Relaxed point defects in GaTe (P63/mmc)

Each is one defect in a periodic cell, named by the atoms that it adds and removes. Nearby atoms may have rearranged, and its site needn't be the most stable one. Unless it was free, the lattice is the bulk crystal's, which may come from another functional.

Ga in place of one Te atom (Ga29Te27, charge -1), relaxed in r2SCAN+rVV10:
56
Lattice="8.136 7.046 0 -2.034 10.569 0 0 0 16.9856" pbc="T T T"
Te 0.018 4.694 1.758
Te 4.088 4.694 1.77
Te 2.051 8.215 1.773
Te 6.121 8.217 1.759
Te 0.021 11.74 1.753
Te 4.088 11.74 1.777
Te 6.121 15.264 1.77
Ga 0.009 2.347 3.022
Ga 2.036 5.866 3.037
Ga 6.108 5.876 3.037
Ga 0.005 9.4 3.037
Ga 4.077 9.389 3.039
Ga 2.034 12.916 3.037
Ga 6.113 12.916 3.039
Ga 0.008 2.348 5.453
Ga 2.038 5.863 5.469
Ga 6.11 5.873 5.47
Ga 0.006 9.397 5.468
Ga 4.078 9.389 5.47
Ga 2.033 12.916 5.469
Ga 6.112 12.913 5.471
Te 4.088 4.692 6.736
Te 2.052 8.213 6.732
Te 6.135 8.223 6.747
Te 4.086 11.738 6.731
Te 6.122 15.262 6.735
Te 0.019 4.68 6.754
Te 0.008 11.745 6.75
Te 2.073 5.904 10.275
Te 6.042 5.851 10.281
Te -0.016 9.346 10.272
Te 4.016 9.42 10.254
Te 2.046 12.89 10.268
Te 6.082 12.97 10.282
Ga -0.006 2.358 10.853
Ga 0.019 4.683 11.403
Ga 6.111 8.243 11.403
Ga -0.036 11.738 11.42
Ga 4.052 4.649 11.546
Ga 2.04 8.227 11.548
Ga 4.093 11.745 11.527
Ga 6.074 15.298 11.542
Ga 0.006 4.754 13.865
Ga 6.043 8.202 13.866
Ga 0.045 11.701 13.875
Ga 4.067 4.675 13.983
Ga 2.041 8.222 13.98
Ga 4.073 11.735 13.962
Ga 6.083 15.281 13.976
Te -0.015 2.35 15.118
Te 2.029 5.871 15.237
Te 6.075 5.886 15.242
Te -0.017 9.383 15.241
Te 2.028 12.897 15.242
Te 6.087 12.924 15.224
Te 4.05 9.404 15.25

Ga in place of one Te atom (Ga29Te27, charge -3), loosely relaxed in r2SCAN+rVV10:
56
Lattice="8.136 7.046 0 -2.034 10.569 0 0 0 16.9856" pbc="T T T"
Te 0.04 4.669 1.799
Te 4.115 4.688 1.781
Te 2.097 8.21 1.808
Te 6.161 8.219 1.802
Te 0.034 11.745 1.797
Te 4.105 11.72 1.798
Te 6.16 15.259 1.774
Ga 0.03 2.339 3.123
Ga 2.058 5.853 3.08
Ga 6.145 5.862 3.066
Ga 0.036 9.394 3.071
Ga 4.114 9.382 3.096
Ga 2.062 12.914 3.07
Ga 6.131 12.912 3.073
Ga 2.032 5.843 5.523
Ga 6.138 5.885 5.506
Ga 0.044 9.408 5.509
Ga 4.127 9.37 5.534
Ga 2.059 12.905 5.509
Ga 6.166 12.898 5.517
Ga 0.025 2.336 5.577
Te 4.119 4.692 6.767
Te 2.078 8.203 6.781
Te 0.057 11.73 6.827
Te 4.112 11.741 6.776
Te 6.157 15.26 6.767
Te 0.043 4.676 6.877
Te 6.151 8.199 6.87
Ga -0.051 2.364 9.709
Te 2.009 5.896 10.329
Te 6.049 5.887 10.319
Te -0.035 9.381 10.327
Te 3.999 9.404 10.326
Te 1.969 12.897 10.319
Te 6.07 12.928 10.33
Ga 0 4.269 11.32
Ga 6.415 8.459 11.3
Ga -0.407 11.957 11.312
Ga 4.047 4.685 11.521
Ga 4.036 11.755 11.524
Ga 6.06 15.271 11.524
Ga 2.001 8.224 11.571
Ga -0.017 4.663 13.793
Ga 6.112 8.251 13.794
Ga -0.067 11.772 13.795
Ga 4.043 4.706 13.957
Ga 2.006 8.231 13.997
Ga 4.037 11.756 13.96
Ga 6.068 15.275 13.958
Te -0.044 2.359 15.237
Te 1.976 5.862 15.221
Te 6.058 5.902 15.215
Te -0.055 9.429 15.22
Te 4.047 9.407 15.226
Te 1.97 12.92 15.207
Te 6.085 12.916 15.207

Ga in place of one Te atom (Ga29Te27, charge -2, atomic moments summing to 0.5 μB), relaxed in r2SCAN+rVV10:
56
Lattice="8.136 7.046 0 -2.034 10.569 0 0 0 16.9856" pbc="T T T"
Te 0.049 4.67 1.808
Te 4.127 4.683 1.818
Te 2.103 8.204 1.829
Te 6.167 8.209 1.807
Te 0.049 11.738 1.809
Te 4.115 11.722 1.823
Te 6.167 15.249 1.815
Ga 0.04 2.333 3.114
Ga 2.064 5.847 3.095
Ga 6.153 5.864 3.09
Ga 0.051 9.392 3.089
Ga 4.128 9.374 3.103
Ga 2.067 12.903 3.093
Ga 6.147 12.898 3.094
Ga 2.053 5.844 5.532
Ga 6.149 5.881 5.524
Ga 0.053 9.405 5.522
Ga 4.133 9.375 5.536
Ga 2.062 12.904 5.526
Ga 6.164 12.899 5.531
Ga 0.036 2.34 5.56
Te 4.124 4.687 6.778
Te 2.093 8.204 6.78
Te 0.051 11.734 6.83
Te 4.121 11.737 6.781
Te 6.165 15.259 6.777
Te 0.053 4.677 6.859
Te 6.166 8.207 6.851
Ga -0.057 2.373 10.3
Te 2.039 5.918 10.265
Te 6.015 5.863 10.259
Te -0.046 9.339 10.27
Te 3.965 9.432 10.252
Te 2.008 12.896 10.259
Te 6.048 12.973 10.271
Ga -0.01 4.555 11.313
Ga 6.18 8.325 11.299
Ga -0.198 11.815 11.302
Ga 4.028 4.664 11.508
Ga 2.006 8.231 11.54
Ga 4.055 11.758 11.506
Ga 6.033 15.299 11.512
Ga -0.027 4.738 13.777
Ga 6.029 8.226 13.773
Ga -0.029 11.733 13.769
Ga 4.031 4.69 13.942
Ga 4.032 11.75 13.939
Ga 6.051 15.285 13.944
Ga 2.006 8.234 13.967
Te -0.058 2.359 15.077
Te 1.985 5.872 15.198
Te 6.038 5.901 15.193
Te -0.057 9.418 15.195
Te 4.028 9.414 15.218
Te 1.967 12.907 15.188
Te 6.061 12.925 15.186

Te in place of one Ga atom (Ga27Te29, charge -1), relaxed in r2SCAN+rVV10:
56
Lattice="8.136 7.046 0 -2.034 10.569 0 0 0 16.9856" pbc="T T T"
Te 0.492 11.481 1.203
Te 0.067 4.789 1.542
Te 4.11 4.636 1.765
Te 2.241 8.103 1.833
Te 4.231 11.724 1.824
Te 6.127 15.292 1.805
Te 6.235 8.274 1.897
Ga 0.112 9.486 2.856
Ga 2.01 12.786 2.865
Ga 1.99 5.726 2.967
Ga 6.086 5.858 3.03
Ga 6.312 12.873 2.959
Ga 4.131 9.418 3.114
Te 0.243 1.553 3.646
Ga -0.009 9.454 5.313
Ga 1.924 12.85 5.326
Ga 1.977 5.768 5.404
Ga 6.122 12.902 5.385
Ga 6.045 5.882 5.464
Ga 4.043 9.376 5.532
Ga -0.211 2.243 6.055
Te 6.132 15.29 6.615
Te 4.03 4.588 6.658
Te 1.969 8.158 6.652
Te 4.04 11.787 6.655
Te -0.052 4.736 6.859
Te 0.066 11.664 6.862
Te 5.846 8.062 7.025
Te -0.039 2.36 10.291
Te 1.995 5.885 10.257
Te 6.062 5.864 10.259
Te -0.05 9.394 10.272
Te 4.013 9.419 10.264
Te 1.995 12.923 10.269
Te 6.051 12.922 10.257
Ga -0.029 4.724 11.54
Ga 4.037 4.706 11.525
Ga 2.007 8.226 11.533
Ga 6.057 8.219 11.521
Ga -0.019 11.739 11.545
Ga 4.038 11.754 11.545
Ga 6.064 15.258 11.534
Ga 4.052 4.732 13.944
Ga 6.07 8.237 13.949
Ga -0.018 4.719 13.974
Ga 2.03 8.221 13.959
Ga -0.009 11.745 13.973
Ga 4.061 11.759 13.971
Ga 6.063 15.259 13.955
Te -0.039 2.355 15.211
Te 2.017 5.887 15.23
Te 6.069 5.897 15.229
Te -0.042 9.372 15.197
Te 4.037 9.41 15.242
Te 6.066 12.932 15.249
Te 2.02 12.962 15.202

Te in place of one Ga atom (Ga27Te29, charge -3), loosely relaxed in r2SCAN+rVV10:
56
Lattice="8.136 7.046 0 -2.034 10.569 0 0 0 16.9856" pbc="T T T"
Te -0.03 5.005 1.211
Te 0.316 11.525 1.18
Te 6.021 8.165 1.462
Te 4.017 4.618 1.856
Te 2.047 8.169 1.854
Te 4.118 11.78 1.852
Te 6.059 15.297 1.851
Ga 1.811 5.699 2.904
Ga 6.029 6.036 2.904
Ga 4.194 9.333 2.876
Ga -0.004 9.573 2.868
Ga 1.761 12.776 2.944
Ga 6.291 12.82 2.905
Te 0.609 2.56 3.758
Ga 1.841 5.76 5.343
Ga 6.052 5.958 5.336
Ga 4.138 9.371 5.321
Ga -0.026 9.573 5.336
Ga 1.845 12.809 5.377
Ga 6.228 12.835 5.359
Ga 0.057 2.369 6.136
Te 4.005 4.664 6.526
Te 2.029 8.222 6.51
Te 6.095 15.277 6.52
Te 4.1 11.748 6.556
Te 5.978 8.148 6.891
Te -0.024 4.88 7.068
Te 0.155 11.604 7.093
Te -0.031 2.349 10.349
Te 2.027 5.881 10.292
Te 6.095 5.875 10.255
Te -0.02 9.364 10.311
Te 4.039 9.396 10.257
Te 2.013 12.923 10.272
Te 6.056 12.913 10.277
Ga 4.084 4.7 11.541
Ga -0.016 4.732 11.575
Ga 2.049 8.221 11.577
Ga 6.056 8.204 11.58
Ga 0.01 11.725 11.573
Ga 4.04 11.73 11.557
Ga 6.074 15.246 11.566
Ga -0.011 4.731 14.011
Ga 4.089 4.724 13.959
Ga 2.057 8.232 14.005
Ga 6.061 8.228 14.02
Ga 0.013 11.729 14.005
Ga 4.054 11.759 13.982
Ga 6.072 15.265 13.987
Te -0.019 2.355 15.229
Te 2.054 5.879 15.25
Te -0.024 9.362 15.244
Te 2.026 12.958 15.234
Te 6.086 5.87 15.281
Te 4.035 9.431 15.299
Te 6.056 12.931 15.273

Te in place of one Ga atom (Ga27Te29, charge -2, atomic moments summing to 0.6 μB), relaxed in r2SCAN+rVV10:
56
Lattice="8.136 7.046 0 -2.034 10.569 0 0 0 16.9856" pbc="T T T"
Te 0.4 11.5 1.2
Te 5.957 8.122 1.42
Te 0.004 4.735 1.586
Te 4.061 4.61 1.841
Te 2.05 8.164 1.834
Te 4.17 11.759 1.842
Te 6.105 15.285 1.828
Ga 6.065 6.021 2.905
Ga 4.203 9.317 2.9
Ga 0.018 9.553 2.892
Ga 1.879 12.775 2.927
Ga 1.951 5.783 2.969
Ga 6.237 12.88 3.002
Te 0.594 2.318 3.65
Ga 6.072 5.977 5.346
Ga 4.126 9.391 5.343
Ga 1.93 5.821 5.402
Ga -0.022 9.564 5.354
Ga 1.886 12.844 5.368
Ga 6.162 12.922 5.43
Ga -0.024 2.418 6.061
Te 4.056 4.673 6.57
Te 2.032 8.256 6.56
Te 4.079 11.757 6.603
Te 6.1 15.335 6.589
Te 5.96 8.17 6.895
Te -0.017 4.89 6.998
Te 0.107 11.679 7.01
Te -0.043 2.353 10.322
Te 2.013 5.893 10.273
Te 6.067 5.888 10.254
Te -0.032 9.385 10.288
Te 4.03 9.411 10.257
Te 2.008 12.931 10.271
Te 6.047 12.925 10.26
Ga -0.026 4.731 11.541
Ga 4.058 4.711 11.533
Ga 4.041 11.747 11.549
Ga 6.063 15.263 11.534
Ga 2.03 8.232 11.553
Ga 6.049 8.217 11.565
Ga -0.003 11.738 11.553
Ga -0.021 4.718 13.973
Ga 4.057 4.712 13.953
Ga 2.024 8.221 13.98
Ga 6.052 8.22 14.001
Ga -0.003 11.734 13.984
Ga 4.044 11.742 13.975
Ga 6.054 15.251 13.952
Te -0.032 2.357 15.214
Te 2.014 5.874 15.241
Te -0.053 9.362 15.211
Te 6.06 12.923 15.249
Te 2.016 12.954 15.222
Te 6.069 5.857 15.25
Te 4.013 9.418 15.27

One interstitial Te atom (Ga64Te65, charge +4), relaxed in r2SCAN+rVV10:
129
Lattice="16.272 0 0 8.136 14.092 0 0 0 16.9856" pbc="T T T"
Te 8.136 14.09 -0.001
Te 10.256 1.212 1.771
Te 8.229 4.743 1.791
Te 16.398 4.741 1.812
Te 4.197 4.755 1.843
Te 12.309 4.76 1.769
Te 6.194 8.279 1.762
Te 10.29 8.264 1.754
Te 14.334 8.261 1.786
Te 18.412 8.27 1.793
Te 12.312 11.809 1.803
Te 16.367 11.795 1.793
Te 20.458 11.812 1.761
Te 6.22 1.242 1.853
Te 14.433 1.249 1.993
Te 2.335 1.332 2.015
Te 8.296 11.864 1.995
Ga 10.259 5.917 3.034
Ga 12.312 9.448 3.047
Ga 16.369 9.438 3.037
Ga 20.439 9.462 3.037
Ga 18.408 12.953 3.042
Ga 8.253 2.407 3.077
Ga 12.181 2.463 3.055
Ga 6.218 5.943 3.063
Ga 14.351 5.917 3.054
Ga 18.428 5.933 3.077
Ga 8.247 9.301 3.052
Ga 14.351 12.971 3.077
Ga 4.335 2.497 3.243
Ga 16.524 2.479 3.189
Ga 22.405 12.935 3.168
Ga 10.419 13.041 3.184
Ga 8.241 2.401 5.511
Ga 12.326 2.377 5.505
Ga 6.203 5.939 5.497
Ga 10.254 5.916 5.468
Ga 14.338 5.917 5.487
Ga 18.4 5.918 5.513
Ga 12.3 9.448 5.478
Ga 16.352 9.433 5.47
Ga 8.241 9.474 5.496
Ga 20.42 9.453 5.47
Ga 14.326 12.965 5.514
Ga 18.396 12.951 5.476
Ga 16.419 2.425 5.6
Ga 10.325 12.991 5.595
Ga 22.442 12.955 5.582
Ga 4.25 2.456 5.655
Te 10.283 1.206 6.727
Te 12.291 4.737 6.714
Te 8.232 4.753 6.748
Te 6.196 8.299 6.716
Te 10.266 8.263 6.719
Te 14.322 8.262 6.731
Te 18.389 8.279 6.727
Te 16.366 11.773 6.727
Te 2.183 1.249 6.835
Te 6.265 1.192 6.824
Te 14.344 1.231 6.771
Te 4.178 4.827 6.826
Te 16.36 4.785 6.799
Te 8.246 11.798 6.76
Te 12.332 11.758 6.801
Te 20.397 11.771 6.775
Te 22.228 12.843 10.148
Te 4.011 2.319 10.211
Te 12.076 2.333 10.185
Te 16.161 2.293 10.224
Te 8.049 9.302 10.186
Te 16.175 9.34 10.237
Te 20.231 9.263 10.162
Te 10.063 12.858 10.212
Te 18.143 12.9 10.161
Te 8.043 2.316 10.258
Te 6.019 5.811 10.261
Te 10.087 5.826 10.254
Te 14.141 5.826 10.269
Te 18.21 5.791 10.269
Te 12.115 9.351 10.272
Te 14.126 12.884 10.262
Ga 20.16 11.637 11.327
Ga 1.965 1.134 11.402
Ga 14.084 1.098 11.39
Ga 7.99 11.662 11.383
Ga 6.014 1.14 11.511
Ga 10.083 1.126 11.473
Ga 3.986 4.637 11.516
Ga 12.106 4.642 11.51
Ga 16.167 4.615 11.49
Ga 8.057 4.655 11.516
Ga 6.009 8.172 11.474
Ga 10.069 8.17 11.499
Ga 14.154 8.175 11.518
Ga 18.203 8.153 11.489
Ga 12.081 11.713 11.481
Ga 16.169 11.69 11.477
Ga 20.074 11.592 13.739
Ga 13.989 1.046 13.801
Ga 2.003 1.153 13.816
Ga 7.887 11.61 13.795
Ga 6.002 1.136 13.944
Ga 10.055 1.119 13.91
Ga 3.967 4.627 13.948
Ga 12.094 4.639 13.941
Ga 8.039 4.652 13.949
Ga 16.161 4.788 13.934
Ga 18.19 8.149 13.923
Ga 5.98 8.157 13.911
Ga 10.056 8.172 13.932
Ga 12.226 11.624 13.931
Ga 16.158 11.684 13.912
Ga 14.15 8.173 13.951
Te 16.113 2.225 14.99
Te 9.976 12.84 14.993
Te 22.074 12.755 14.969
Te 20.211 9.337 15.143
Te 18.193 12.847 15.134
Te 3.95 2.276 15.223
Te 8.04 2.296 15.195
Te 12.096 2.278 15.184
Te 5.995 5.819 15.192
Te 10.073 5.83 15.203
Te 14.117 5.825 15.231
Te 18.213 5.812 15.224
Te 8.01 9.349 15.174
Te 12.099 9.326 15.218
Te 16.179 9.348 15.195
Te 14.151 12.876 15.215

One interstitial Ga atom (Ga65Te64, charge +1), relaxed in r2SCAN+rVV10:
129
Lattice="16.272 0 0 8.136 14.092 0 0 0 16.9856" pbc="T T T"
Te 6.121 1.182 1.835
Te 10.177 1.169 1.76
Te 14.24 1.167 1.759
Te 4.077 4.69 1.759
Te 8.143 4.694 1.758
Te 12.211 4.696 1.767
Te 16.282 4.695 1.758
Te 6.114 8.217 1.761
Te 10.174 8.216 1.758
Te 14.245 8.219 1.759
Te 18.31 8.216 1.762
Te 8.144 11.74 1.755
Te 12.207 11.712 1.836
Te 16.275 11.743 1.759
Te 20.347 11.744 1.761
Te 2.014 1.184 1.852
Ga 12.211 2.343 3.025
Ga 6.111 5.87 3.029
Ga 10.176 5.869 3.026
Ga 14.25 5.87 3.026
Ga 18.317 5.869 3.029
Ga 8.144 9.395 3.029
Ga 16.281 9.396 3.027
Ga 20.35 9.392 3.021
Ga 18.313 12.911 3.028
Ga 22.383 12.91 3.029
Ga 4.073 2.381 3.077
Ga 8.21 2.384 3.063
Ga 16.2 2.387 3.068
Ga 12.207 9.311 3.063
Ga 10.146 12.895 3.072
Ga 14.268 12.898 3.07
Ga 20.349 9.39 5.444
Ga 8.148 2.349 5.487
Ga 12.213 2.34 5.451
Ga 4.074 2.355 5.495
Ga 16.262 2.352 5.49
Ga 6.111 5.867 5.456
Ga 10.177 5.863 5.452
Ga 14.247 5.867 5.453
Ga 18.313 5.866 5.455
Ga 8.147 9.39 5.455
Ga 12.209 9.382 5.485
Ga 16.278 9.391 5.452
Ga 10.168 12.906 5.489
Ga 14.25 12.907 5.489
Ga 18.314 12.909 5.453
Ga 22.382 12.909 5.454
Te 2.031 1.17 6.729
Te 6.111 1.168 6.733
Te 10.186 1.163 6.722
Te 14.233 1.16 6.729
Te 4.074 4.705 6.732
Te 8.144 4.701 6.728
Te 12.212 4.69 6.712
Te 16.277 4.703 6.731
Te 6.108 8.22 6.709
Te 10.171 8.207 6.725
Te 14.251 8.213 6.724
Te 18.315 8.22 6.708
Te 8.134 11.734 6.731
Te 12.21 11.733 6.734
Te 16.286 11.734 6.728
Te 20.346 11.735 6.712
Te 4.059 2.358 10.235
Te 8.134 2.364 10.236
Te 16.244 2.365 10.239
Te 6.096 5.885 10.245
Te 18.278 5.883 10.245
Te 8.119 9.391 10.24
Te 12.19 9.384 10.237
Te 16.258 9.389 10.239
Te 10.158 12.922 10.237
Te 14.235 12.922 10.239
Te 18.305 12.933 10.241
Te 22.347 12.935 10.244
Te 12.188 2.358 10.265
Te 10.156 5.877 10.266
Te 14.219 5.876 10.268
Te 20.325 9.403 10.26
Ga 2.01 1.189 11.474
Ga 6.101 1.187 11.479
Ga 10.151 1.184 11.519
Ga 14.222 1.186 11.521
Ga 4.051 4.714 11.477
Ga 8.118 4.703 11.519
Ga 12.184 4.704 11.531
Ga 16.255 4.704 11.522
Ga 6.087 8.228 11.518
Ga 10.152 8.229 11.517
Ga 14.223 8.229 11.519
Ga 18.289 8.227 11.519
Ga 8.112 11.747 11.475
Ga 12.194 11.736 11.476
Ga 16.275 11.741 11.479
Ga 20.324 11.753 11.519
Ga 1.995 1.195 13.893
Ga 6.12 1.196 13.896
Ga 10.151 1.185 13.945
Ga 14.224 1.186 13.947
Ga 8.117 4.699 13.945
Ga 16.255 4.699 13.947
Ga 4.055 4.786 13.9
Ga 6.085 8.227 13.945
Ga 10.152 8.226 13.943
Ga 14.221 8.227 13.945
Ga 18.287 8.224 13.947
Ga 8.054 11.709 13.9
Ga 12.192 11.714 13.894
Ga 16.333 11.709 13.901
Ga 20.323 11.753 13.946
Ga 12.183 4.704 13.954
Te 4.056 2.383 15.122
Te 10.14 12.915 15.129
Te 14.25 12.911 15.121
Te 8.117 2.352 15.217
Te 12.187 2.35 15.211
Te 16.265 2.351 15.213
Te 6.087 5.88 15.21
Te 10.145 5.881 15.21
Te 14.224 5.88 15.21
Te 18.291 5.875 15.211
Te 8.118 9.402 15.208
Te 12.187 9.405 15.211
Te 16.257 9.401 15.213
Te 20.323 9.402 15.205
Te 18.293 12.927 15.212
Te 22.361 12.924 15.205
Ga 4.062 0.003 16.978
